Relaxed structures from a DFT study of AlH2 adsorbed on Rh(111)

They can include metastable forms and reference structures, such as a clean host or a free molecule. Learned potentials proposed many of the starting structures, and made any amorphous part.

A slab (AlH2Rh64), relaxed in rev-vdW-DF2 with the first 32 atoms held:
67
Lattice="10.7803 0 0 -5.3901 9.336 0 0 0 22.5" pbc="T T F"
Rh 0 1.556 6
Rh 2.695 1.556 6
Rh 5.39 1.556 6
Rh 8.085 1.556 6
Rh -1.347 3.89 6
Rh 1.347 3.89 6
Rh 4.043 3.89 6
Rh 6.738 3.89 6
Rh -2.695 6.224 6
Rh 0 6.224 6
Rh 2.695 6.224 6
Rh 5.39 6.224 6
Rh -4.043 8.558 6
Rh -1.348 8.558 6
Rh 1.348 8.558 6
Rh 4.043 8.558 6
Rh 1.347 0.778 8.2
Rh 4.043 0.778 8.2
Rh 6.738 0.778 8.2
Rh 9.433 0.778 8.2
Rh 0 3.112 8.2
Rh 2.695 3.112 8.2
Rh 5.39 3.112 8.2
Rh 8.085 3.112 8.2
Rh -1.347 5.446 8.2
Rh 1.347 5.446 8.2
Rh 4.043 5.446 8.2
Rh 6.738 5.446 8.2
Rh -2.695 7.78 8.2
Rh 0 7.78 8.2
Rh 2.695 7.78 8.2
Rh 5.39 7.78 8.2
Rh 2.681 0.001 10.366
Rh 1.338 2.34 10.366
Rh 4.034 2.345 10.366
Rh 6.734 2.336 10.365
Rh 9.426 2.333 10.363
Rh -0.003 4.675 10.363
Rh 2.698 4.682 10.379
Rh 5.376 4.676 10.364
Rh 8.077 4.673 10.362
Rh -1.351 7.004 10.365
Rh 1.356 7.007 10.373
Rh 4.039 7.004 10.392
Rh 6.723 7.01 10.364
Rh 0.002 9.335 10.365
Rh 2.695 9.326 10.373
Rh 5.38 9.326 10.379
Rh 0 1.577 12.528
Rh 2.688 1.56 12.528
Rh 5.374 1.567 12.528
Rh 8.062 1.584 12.53
Rh -1.355 3.895 12.525
Rh 1.329 3.879 12.528
Rh 4.038 3.88 12.535
Rh 6.735 3.882 12.528
Rh -2.689 6.23 12.528
Rh -0.036 6.23 12.53
Rh -4.036 8.567 12.535
Rh -1.365 8.567 12.528
Rh 1.298 8.586 12.529
Rh 2.612 6.198 12.635
Rh 5.46 6.184 12.572
Rh 4.024 8.643 12.635
H 2.334 6.226 14.258
H 3.861 8.869 14.258
Al 4.132 6.95 14.376

A slab (AlH2Rh64), relaxed in rev-vdW-DF2 with the first 32 atoms held:
67
Lattice="10.7803 0 0 -5.3901 9.336 0 0 0 22.5" pbc="T T F"
Rh 0 1.556 6
Rh 2.695 1.556 6
Rh 5.39 1.556 6
Rh 8.085 1.556 6
Rh -1.347 3.89 6
Rh 1.347 3.89 6
Rh 4.043 3.89 6
Rh 6.738 3.89 6
Rh -2.695 6.224 6
Rh 0 6.224 6
Rh 2.695 6.224 6
Rh 5.39 6.224 6
Rh -4.043 8.558 6
Rh -1.348 8.558 6
Rh 1.348 8.558 6
Rh 4.043 8.558 6
Rh 1.347 0.778 8.2
Rh 4.043 0.778 8.2
Rh 6.738 0.778 8.2
Rh 9.433 0.778 8.2
Rh 0 3.112 8.2
Rh 2.695 3.112 8.2
Rh 5.39 3.112 8.2
Rh 8.085 3.112 8.2
Rh -1.347 5.446 8.2
Rh 1.347 5.446 8.2
Rh 4.043 5.446 8.2
Rh 6.738 5.446 8.2
Rh -2.695 7.78 8.2
Rh 0 7.78 8.2
Rh 2.695 7.78 8.2
Rh 5.39 7.78 8.2
Rh -0.001 0.001 10.37
Rh 2.7 0.003 10.377
Rh 5.383 0.003 10.393
Rh 8.075 0.007 10.36
Rh 1.347 2.332 10.37
Rh 4.035 2.328 10.362
Rh 6.734 2.329 10.362
Rh 9.422 2.334 10.37
Rh -0.008 4.677 10.371
Rh 2.689 4.671 10.369
Rh 5.383 4.668 10.365
Rh 8.079 4.675 10.37
Rh -4.045 7.006 10.364
Rh -1.347 7.015 10.38
Rh 1.333 7.007 10.361
Rh 4.034 7.006 10.365
Rh -0.016 1.562 12.534
Rh 2.669 1.579 12.537
Rh 8.078 1.562 12.539
Rh -1.356 3.891 12.532
Rh 1.337 3.897 12.533
Rh 4.033 3.898 12.534
Rh 6.725 3.892 12.534
Rh -2.716 6.209 12.532
Rh -0.002 6.211 12.538
Rh 2.685 6.225 12.535
Rh 5.378 6.226 12.527
Rh -4.077 8.562 12.534
Rh 4.03 8.564 12.533
Rh 5.378 1.612 12.564
Rh -1.407 8.537 12.649
Rh 1.387 8.534 12.564
H -1.783 8.371 14.206
Al 5.411 0.011 14.463
H 5.511 0.077 16.045

A slab (AlH2Rh64), relaxed in rev-vdW-DF2 with the first 32 atoms held:
67
Lattice="10.7803 0 0 -5.3901 9.336 0 0 0 22.5" pbc="T T F"
Rh 0 1.556 6
Rh 2.695 1.556 6
Rh 5.39 1.556 6
Rh 8.085 1.556 6
Rh -1.347 3.89 6
Rh 1.347 3.89 6
Rh 4.043 3.89 6
Rh 6.738 3.89 6
Rh -2.695 6.224 6
Rh 0 6.224 6
Rh 2.695 6.224 6
Rh 5.39 6.224 6
Rh -4.043 8.558 6
Rh -1.348 8.558 6
Rh 1.348 8.558 6
Rh 4.043 8.558 6
Rh 1.347 0.778 8.2
Rh 4.043 0.778 8.2
Rh 6.738 0.778 8.2
Rh 9.433 0.778 8.2
Rh 0 3.112 8.2
Rh 2.695 3.112 8.2
Rh 5.39 3.112 8.2
Rh 8.085 3.112 8.2
Rh -1.347 5.446 8.2
Rh 1.347 5.446 8.2
Rh 4.043 5.446 8.2
Rh 6.738 5.446 8.2
Rh -2.695 7.78 8.2
Rh 0 7.78 8.2
Rh 2.695 7.78 8.2
Rh 5.39 7.78 8.2
Rh 2.69 0 10.347
Rh -0.001 0.014 10.366
Rh 5.379 0.013 10.366
Rh 8.079 0.007 10.363
Rh -1.344 2.339 10.367
Rh 1.353 2.349 10.387
Rh 4.027 2.349 10.386
Rh 6.723 2.341 10.367
Rh -0.003 4.67 10.364
Rh 2.69 4.661 10.392
Rh 5.382 4.67 10.365
Rh 8.081 4.671 10.368
Rh -1.348 7.004 10.366
Rh 1.348 6.998 10.364
Rh 4.033 6.999 10.365
Rh 6.729 7.005 10.365
Rh 5.402 1.55 12.54
Rh -0.027 1.551 12.538
Rh 8.079 1.564 12.528
Rh -1.374 3.899 12.529
Rh 6.745 3.9 12.53
Rh -2.706 6.237 12.53
Rh 5.393 6.246 12.526
Rh -0.021 6.251 12.528
Rh 2.685 6.275 12.53
Rh -4.049 8.563 12.524
Rh -1.356 8.561 12.525
Rh 1.338 8.569 12.525
Rh 4.036 8.57 12.526
Rh 2.691 1.512 12.572
Rh 1.285 3.938 12.649
Rh 4.084 3.933 12.647
H 1.159 4.199 14.269
H 4.189 4.2 14.268
Al 2.678 3.002 14.423

A slab (AlH2Rh64), relaxed in rev-vdW-DF2 with the first 32 atoms held:
67
Lattice="10.7803 0 0 -5.3901 9.336 0 0 0 22.5" pbc="T T F"
Rh 0 1.556 6
Rh 2.695 1.556 6
Rh 5.39 1.556 6
Rh 8.085 1.556 6
Rh -1.347 3.89 6
Rh 1.347 3.89 6
Rh 4.043 3.89 6
Rh 6.738 3.89 6
Rh -2.695 6.224 6
Rh 0 6.224 6
Rh 2.695 6.224 6
Rh 5.39 6.224 6
Rh -4.043 8.558 6
Rh -1.348 8.558 6
Rh 1.348 8.558 6
Rh 4.043 8.558 6
Rh 1.347 0.778 8.2
Rh 4.043 0.778 8.2
Rh 6.738 0.778 8.2
Rh 9.433 0.778 8.2
Rh 0 3.112 8.2
Rh 2.695 3.112 8.2
Rh 5.39 3.112 8.2
Rh 8.085 3.112 8.2
Rh -1.347 5.446 8.2
Rh 1.347 5.446 8.2
Rh 4.043 5.446 8.2
Rh 6.738 5.446 8.2
Rh -2.695 7.78 8.2
Rh 0 7.78 8.2
Rh 2.695 7.78 8.2
Rh 5.39 7.78 8.2
Rh 5.389 4.675 10.349
Rh -2.702 9.334 10.349
Rh -0.002 0.012 10.369
Rh 5.381 0.008 10.368
Rh 8.078 0.005 10.364
Rh -1.345 2.339 10.368
Rh 1.349 2.345 10.387
Rh 4.029 2.342 10.375
Rh 6.727 2.338 10.368
Rh -2.696 4.67 10.371
Rh -0.005 4.671 10.368
Rh 2.686 4.661 10.387
Rh -1.349 7.003 10.371
Rh 1.345 6.998 10.368
Rh 4.031 6.999 10.369
Rh 6.731 7.006 10.37
Rh -0.023 1.549 12.542
Rh 5.385 1.559 12.547
Rh 8.074 1.56 12.529
Rh -1.38 3.896 12.533
Rh 6.722 3.897 12.53
Rh -2.711 6.233 12.534
Rh -0.021 6.25 12.533
Rh 2.691 6.249 12.542
Rh 5.381 6.229 12.531
Rh -4.051 8.564 12.531
Rh -1.36 8.569 12.53
Rh 1.339 8.566 12.529
Rh 4.032 8.565 12.529
Rh 2.692 1.528 12.565
Rh 4.065 3.908 12.565
Rh 1.295 3.921 12.658
H 0.933 4.139 14.212
Al 2.701 3.11 14.486
H 2.803 3.052 16.067

A slab (AlH2Rh64), relaxed in rev-vdW-DF2 with the first 32 atoms held:
67
Lattice="10.7803 0 0 -5.3901 9.336 0 0 0 22.5" pbc="T T F"
Rh 0 1.556 6
Rh 2.695 1.556 6
Rh 5.39 1.556 6
Rh 8.085 1.556 6
Rh -1.347 3.89 6
Rh 1.347 3.89 6
Rh 4.043 3.89 6
Rh 6.738 3.89 6
Rh -2.695 6.224 6
Rh 0 6.224 6
Rh 2.695 6.224 6
Rh 5.39 6.224 6
Rh -4.043 8.558 6
Rh -1.348 8.558 6
Rh 1.348 8.558 6
Rh 4.043 8.558 6
Rh 1.347 0.778 8.2
Rh 4.043 0.778 8.2
Rh 6.738 0.778 8.2
Rh 9.433 0.778 8.2
Rh 0 3.112 8.2
Rh 2.695 3.112 8.2
Rh 5.39 3.112 8.2
Rh 8.085 3.112 8.2
Rh -1.347 5.446 8.2
Rh 1.347 5.446 8.2
Rh 4.043 5.446 8.2
Rh 6.738 5.446 8.2
Rh -2.695 7.78 8.2
Rh 0 7.78 8.2
Rh 2.695 7.78 8.2
Rh 5.39 7.78 8.2
Rh 2.685 0.001 10.37
Rh 5.385 0.009 10.369
Rh 8.085 0 10.37
Rh 1.344 2.34 10.365
Rh 4.045 2.34 10.361
Rh 6.727 2.338 10.358
Rh 9.426 2.339 10.364
Rh -0.005 4.672 10.369
Rh 2.697 4.678 10.362
Rh 5.385 4.673 10.392
Rh 8.074 4.678 10.361
Rh -1.359 7.003 10.371
Rh 1.349 7.003 10.37
Rh 4.043 6.996 10.377
Rh 6.727 6.995 10.38
Rh 5.385 9.335 10.364
Rh -0.008 1.565 12.526
Rh 2.687 1.566 12.532
Rh 5.383 1.558 12.537
Rh 8.076 1.563 12.532
Rh -1.352 3.898 12.533
Rh 1.337 3.894 12.532
Rh -2.685 6.232 12.537
Rh -0.01 6.229 12.532
Rh 2.663 6.235 12.536
Rh -4.039 8.582 12.531
Rh -1.352 8.565 12.531
Rh 1.335 8.569 12.532
Rh 4.023 8.585 12.534
Rh 3.99 3.873 12.563
Rh 6.78 3.866 12.561
Rh 5.379 6.285 12.649
H 5.336 6.698 14.203
Al 5.395 4.644 14.461
H 5.391 4.527 16.043
